Relaxed surfaces of Ti7N8 (Fm-3m)

Miller indices refer to the conventional cell with roughly a = 8.4 Å. A slab's termination, or an adsorbate's site, needn't be the most stable one. Unless it was free, the lattice is the bulk crystal's, which may come from another functional.

A (100) slab (24 N and 21 Ti atoms), relaxed in r2SCAN with the first 15 atoms held:
45
Lattice="5.941 0 0 0 5.941 0 0 0 25.263" pbc="T T F"
N 2.971 0 11.612
Ti 1.485 1.485 11.612
Ti 4.456 1.485 11.612
N 0 2.971 11.612
N 2.971 2.971 11.551
Ti 1.485 4.456 11.612
Ti 4.456 4.456 11.612
N 0 0 11.672
Ti 0 0 13.712
Ti 2.971 0 13.712
N 1.442 1.442 13.712
N 4.499 1.442 13.712
Ti 0 2.971 13.712
N 1.442 4.499 13.712
N 4.499 4.499 13.712
N 0 0 7.228
N 2.971 0 7.382
N 0 2.971 7.382
N 2.971 2.971 7.385
Ti 1.454 1.454 7.542
Ti 4.487 1.454 7.542
Ti 1.454 4.487 7.542
Ti 4.487 4.487 7.542
Ti 2.971 0 9.516
N 1.515 1.515 9.489
N 4.426 1.515 9.489
Ti 0 2.971 9.516
Ti 2.971 2.971 9.52
N 1.515 4.426 9.489
N 4.426 4.426 9.489
N 0 0 15.741
N 2.971 0 15.836
Ti 1.476 1.476 15.838
Ti 4.465 1.476 15.838
N 0 2.971 15.836
Ti 1.476 4.465 15.838
Ti 4.465 4.465 15.838
N 2.971 2.971 15.907
Ti 2.971 0 17.818
Ti 0 2.971 17.818
N 1.554 1.554 17.884
N 4.387 1.554 17.884
Ti 2.971 2.971 17.875
N 1.554 4.387 17.884
N 4.387 4.387 17.884
